Relaxed surfaces of Co2Pd14S7 (Fmm2)

Miller indices refer to the conventional cell with roughly a = 12.6 Å, b = 12.6 Å, c = 8.9 Å. A slab's termination, or an adsorbate's site, needn't be the most stable one. Unless it was free, the lattice is the bulk crystal's, which may come from another functional.

A (010) slab (8 Co, 56 Pd and 28 S atoms), relaxed in r2SCAN with the first 40 atoms held:
92
Lattice="8.8627 0 0 0 12.7726 0 0 0 25.4394" pbc="T T F"
S 1.382 0 10.06
S 5.814 6.386 10.06
Pd 7.819 0 10.544
Pd 5.942 2.677 10.498
Pd 1.511 3.709 10.498
Pd 3.388 6.386 10.544
Pd 1.511 9.064 10.498
Pd 5.942 10.095 10.498
S 4.394 0 11.994
Co 0.991 1.326 11.994
S 7.583 1.97 11.994
Pd 3.599 2.137 11.994
Pd 8.03 4.25 11.994
S 3.152 4.416 11.994
Co 5.422 5.06 11.994
S 8.825 6.386 11.994
Co 5.422 7.713 11.994
S 3.152 8.357 11.994
Pd 8.03 8.523 11.994
Pd 3.599 10.636 11.994
S 7.583 10.802 11.994
Co 0.991 11.446 11.994
Pd 7.819 0 13.445
Pd 3.388 6.386 13.445
Pd 5.942 2.677 13.491
Pd 1.511 3.709 13.491
Pd 1.511 9.064 13.491
Pd 5.942 10.095 13.491
S 1.382 0 13.929
S 5.814 6.386 13.929
Pd 5.146 0 14.131
Pd 0.715 6.386 14.131
Pd 2.933 1.599 14.621
Pd 7.364 4.788 14.621
Pd 7.364 7.985 14.621
Pd 2.933 11.174 14.621
S 0.027 3.193 15.147
S 4.458 3.193 15.147
S 0.027 9.579 15.147
S 4.458 9.579 15.147
Pd 3.429 0 7.25
Pd 7.86 6.386 7.251
Pd 1.508 2.612 7.403
Pd 5.94 3.774 7.403
Pd 5.94 8.998 7.403
Pd 1.508 10.16 7.403
S 5.729 0 7.586
S 1.298 6.386 7.585
Pd 0.703 0 7.924
Pd 5.135 6.386 7.923
Pd 7.3 1.568 8.264
Pd 2.869 4.819 8.263
Pd 2.869 7.954 8.263
Pd 7.3 11.205 8.264
S 8.825 3.12 8.879
S 4.394 3.266 8.879
S 4.394 9.506 8.879
S 8.825 9.653 8.879
Pd 2.977 1.585 9.394
Pd 7.409 4.802 9.394
Pd 7.409 7.971 9.394
Pd 2.977 11.188 9.394
Pd 5.185 0 9.853
Pd 0.753 6.386 9.853
Pd 7.329 1.633 15.654
Pd 2.898 4.753 15.654
Pd 2.898 8.02 15.654
Pd 7.329 11.139 15.654
Pd 0.584 0 16.14
Pd 5.015 6.386 16.14
S 5.778 0 16.337
S 1.346 6.386 16.337
Pd 1.517 2.647 16.846
Pd 5.948 3.739 16.846
Pd 5.948 9.033 16.846
Pd 1.517 10.126 16.846
Co 4.332 1.576 17.001
Co 8.764 4.81 17.001
Co 8.764 7.963 17.001
Co 4.332 11.197 17.001
Pd 2.481 0 18.1
Pd 6.913 6.386 18.099
Pd 8.104 2.038 18.195
Pd 3.672 4.349 18.195
Pd 3.672 8.424 18.195
Pd 8.104 10.735 18.195
S 0.162 0 18.471
S 4.593 6.386 18.471
S 2.991 2.213 18.636
S 7.422 4.173 18.636
S 7.422 8.599 18.636
S 2.991 10.56 18.636

A (100) slab (8 Co, 56 Pd and 28 S atoms), relaxed in r2SCAN with the first 36 atoms held:
92
Lattice="8.8627 0 0 0 12.6101 0 0 0 27.0526" pbc="T T F"
S 8.825 0 11.928
Pd 3.388 1.451 11.928
S 5.814 1.934 11.928
Pd 0.715 2.137 11.928
Pd 5.146 4.168 11.928
S 1.382 4.371 11.928
Pd 7.819 4.854 11.928
S 4.394 6.305 11.928
Pd 7.819 7.756 11.928
S 1.382 8.239 11.928
Pd 5.146 8.442 11.928
Pd 0.715 10.473 11.928
S 5.814 10.676 11.928
Pd 3.388 11.159 11.928
Co 5.422 0 13.254
Co 0.991 6.305 13.254
Pd 7.364 2.627 13.526
Pd 2.933 3.678 13.526
Pd 2.933 8.932 13.526
Pd 7.364 9.983 13.526
S 3.152 0 13.898
S 7.583 6.305 13.898
Pd 8.03 0 14.065
Pd 3.599 6.305 14.065
Pd 1.511 1.496 14.605
Pd 5.942 4.809 14.605
Pd 5.942 7.801 14.605
Pd 1.511 11.114 14.605
S 0.027 3.153 15.121
S 4.458 3.153 15.121
S 0.027 9.458 15.121
S 4.458 9.458 15.121
Pd 5.942 1.496 15.637
Pd 1.511 4.809 15.637
Pd 1.511 7.801 15.637
Pd 5.942 11.114 15.637
Pd 2.852 2.707 7.389
Pd 7.282 3.598 7.39
S 3.018 6.343 7.568
S 7.449 12.572 7.568
Pd 3.63 0.046 7.837
Pd 8.061 6.259 7.838
Pd 5.887 1.458 8.271
Pd 1.456 4.847 8.271
Pd 1.397 7.791 8.335
Pd 5.829 11.124 8.334
S 4.355 9.45 8.586
S 8.786 9.465 8.586
S 0.08 3.143 8.734
S 4.512 3.163 8.734
Pd 1.46 1.456 9.325
Pd 5.891 4.849 9.325
Pd 5.888 7.913 9.307
Pd 1.456 11.002 9.306
Pd 3.615 6.329 9.784
Pd 8.047 12.586 9.784
S 7.501 6.371 9.978
S 3.07 12.544 9.978
Pd 7.384 2.611 10.307
Pd 2.953 3.694 10.307
Pd 2.926 8.926 10.277
Pd 7.357 9.989 10.277
Co 0.923 6.318 10.578
Co 5.354 12.596 10.578
Pd 8.054 6.346 16.218
Pd 3.622 12.569 16.218
S 7.551 0.002 16.368
S 3.12 6.303 16.368
Pd 2.919 2.594 16.745
Pd 7.351 3.711 16.745
Co 0.976 0.356 16.759
Co 5.408 5.95 16.758
Pd 7.483 9.034 16.79
Pd 3.052 9.881 16.791
Pd 7.944 1.512 18.144
Pd 3.512 4.793 18.144
Pd 3.937 7.614 18.08
Pd 8.369 11.301 18.08
Pd 5.228 2.155 18.233
Pd 0.797 4.15 18.233
S 4.372 0.017 18.426
S 1.425 1.804 18.41
S 5.857 4.502 18.41
S 8.803 6.289 18.426
Pd 1.082 8.295 18.352
Pd 5.512 10.619 18.351
Co 6.624 6.896 18.574
Co 2.193 12.018 18.574
S 5.419 8.558 19.625
Pd 7.662 9.12 19.554
Pd 3.23 9.794 19.555
S 0.986 10.357 19.626

A (111) slab (8 Co, 56 Pd and 28 S atoms), relaxed in r2SCAN with the first 36 atoms held:
92
Lattice="8.9743 0 0 0.1149 12.6124 0 0 0 26.8551" pbc="T T F"
Pd 2.868 1.373 11.219
Pd 7.358 4.541 11.201
Pd 7.413 7.679 11.219
Pd 2.929 10.847 11.201
S 8.859 2.931 11.734
S 4.43 9.237 11.734
S 4.372 2.976 11.78
S 8.917 9.282 11.78
Pd 7.339 1.304 12.224
Pd 2.909 7.61 12.224
Pd 2.842 4.599 12.262
Pd 7.386 10.906 12.262
Pd 5.138 6.081 12.798
Pd 0.708 12.387 12.798
S 1.287 6.157 13.031
S 5.832 12.463 13.031
Pd 1.386 2.377 13.338
Pd 5.931 8.684 13.338
Pd 5.903 3.438 13.409
Pd 7.84 6.072 13.446
Pd 1.473 9.744 13.409
Pd 3.411 12.378 13.446
S 2.956 1.715 14.93
Pd 8.005 1.923 14.906
Pd 3.607 3.955 14.898
Pd 0.904 4.603 14.897
S 4.372 6.09 14.933
S 7.501 8.022 14.93
Pd 3.576 8.229 14.906
Pd 8.151 10.261 14.898
Pd 5.449 10.909 14.897
S 8.917 12.396 14.933
Co 5.259 1.124 14.964
S 7.457 4.187 14.976
Co 0.829 7.43 14.964
S 3.028 10.493 14.976
Pd 6.004 0.394 8.094
Pd 1.574 6.7 8.094
S 7.753 1.819 8.501
S 2.866 4.493 8.512
S 3.324 8.125 8.501
S 7.41 10.799 8.512
Pd 3.398 2.161 8.613
Pd 7.901 4.084 8.613
S 8.415 6.254 8.562
Pd 7.942 8.467 8.613
Pd 3.471 10.39 8.613
S 3.985 12.56 8.562
Pd 5.191 4.671 8.84
Pd 0.761 10.977 8.84
Co 0.822 1.329 9.112
Co 5.367 7.635 9.112
Co 3.298 6.182 10.022
Co 7.842 12.489 10.022
Pd 5.933 2.413 10.134
Pd 1.374 3.604 10.082
Pd 1.503 8.719 10.134
Pd 5.919 9.91 10.082
S 5.768 6.07 10.598
S 1.339 12.376 10.598
Pd 0.571 6.146 10.742
Pd 5.116 12.452 10.742
Co 7.953 6.094 16.309
Co 3.523 12.4 16.309
Pd 1.322 2.373 16.516
Pd 5.823 3.403 16.471
Pd 5.867 8.679 16.516
Pd 1.394 9.709 16.471
S 1.243 6.136 16.768
S 5.788 12.442 16.768
Pd 5.21 6.056 17.046
Pd 0.78 12.362 17.046
Pd 7.356 1.251 17.518
Pd 2.85 4.603 17.46
Pd 2.926 7.557 17.518
Pd 7.395 10.909 17.46
S 4.215 2.918 18.058
S 8.752 2.914 18.107
S 4.322 9.22 18.107
S 8.76 9.224 18.058
Pd 2.817 1.235 18.587
Pd 7.359 4.608 18.555
Pd 7.361 7.541 18.587
Pd 2.93 10.914 18.555
Pd 0.676 6.1 18.935
Pd 5.221 12.407 18.935
S 5.763 6.064 19.291
S 1.333 12.37 19.291
Pd 5.894 2.48 19.394
Pd 1.454 3.425 19.413
Pd 1.465 8.786 19.394
Pd 5.999 9.731 19.413

A (110) slab (8 Co, 56 Pd and 28 S atoms, net moment 0.5 μB), relaxed in r2SCAN with the first 49 atoms held:
92
Lattice="8.8627 0 0 0 8.9743 0 0 0 32.2272" pbc="T T F"
S 4.394 0.115 11.627
S 0.027 4.602 11.627
S 4.458 4.602 11.627
Pd 5.942 3.071 12.443
Pd 2.933 6.106 12.373
Co 0.991 1.059 12.559
Pd 7.819 8.07 12.659
S 7.583 1.517 13.011
S 1.382 7.73 13.003
Pd 3.599 1.636 13.128
Pd 7.364 5.368 13.121
Pd 5.146 7.588 13.147
Pd 1.511 3.805 13.168
Pd 5.942 0.969 14.573
Pd 8.03 3.139 14.612
Pd 0.715 6.161 14.593
Pd 2.933 8.381 14.619
S 3.152 3.257 14.729
S 5.814 6.018 14.737
Pd 3.388 5.679 15.081
Co 5.422 3.716 15.182
Pd 1.511 1.703 15.297
Pd 7.364 7.643 15.367
S 0.027 0.172 16.114
S 4.458 0.172 16.114
S 8.825 4.66 16.114
Pd 7.364 1.676 16.86
Pd 1.511 7.616 16.93
Co 5.422 5.603 17.046
Pd 3.388 3.64 17.146
S 5.814 3.301 17.49
S 3.152 6.062 17.498
Pd 2.933 0.938 17.608
Pd 0.715 3.158 17.634
Pd 8.03 6.18 17.615
Pd 5.942 8.35 17.655
Pd 5.146 1.731 19.08
Pd 7.364 3.951 19.106
Pd 1.511 5.514 19.059
Pd 3.599 7.684 19.099
S 1.382 1.589 19.224
S 7.583 7.802 19.216
Pd 7.819 1.249 19.568
Co 0.991 8.26 19.668
Pd 5.942 6.248 19.784
Pd 2.933 3.213 19.854
S 4.394 0.23 20.6
S 0.027 4.717 20.6
S 4.458 4.717 20.6
S 8.349 4.04 7.227
Pd 7.193 2.051 7.822
Pd 3.251 3.712 8.266
S 2.972 6.095 8.305
Pd 1.247 7.668 8.337
S 5.481 3.289 8.543
Pd 7.925 5.91 8.548
Pd 2.828 0.927 8.744
Co 5.132 5.527 8.688
Pd 0.705 2.93 8.781
Pd 6.093 8.411 8.771
Pd 1.479 5.435 10.041
Pd 3.644 7.588 10.042
Pd 5.125 1.652 10.125
S 7.708 7.623 10.079
Pd 7.267 3.834 10.199
S 1.365 1.409 10.357
Pd 7.82 1.089 10.469
Co 0.991 8.142 10.779
Pd 2.887 3.104 10.907
Pd 5.997 6.224 10.908
Pd 5.986 3.147 21.323
Pd 2.889 6.202 21.307
Co 0.965 1.206 21.545
Pd 7.874 8.122 21.656
S 7.62 1.628 21.916
S 1.493 7.941 21.898
Pd 3.574 1.754 22.144
Pd 7.356 5.458 22.133
Pd 5.179 7.606 22.055
Pd 1.426 3.929 22.217
Pd 5.992 1.103 23.462
Pd 8.005 3.126 23.517
Co 5.095 3.669 23.624
Pd 3.104 8.385 23.585
S 5.667 5.905 23.7
Pd 0.648 6.723 23.669
S 2.867 3.259 23.913
Pd 3.307 5.609 23.891
Pd 1.336 1.472 24.157
Pd 6.986 7.696 24.408
S 0.124 8.666 24.838
S 4.87 8.846 24.989
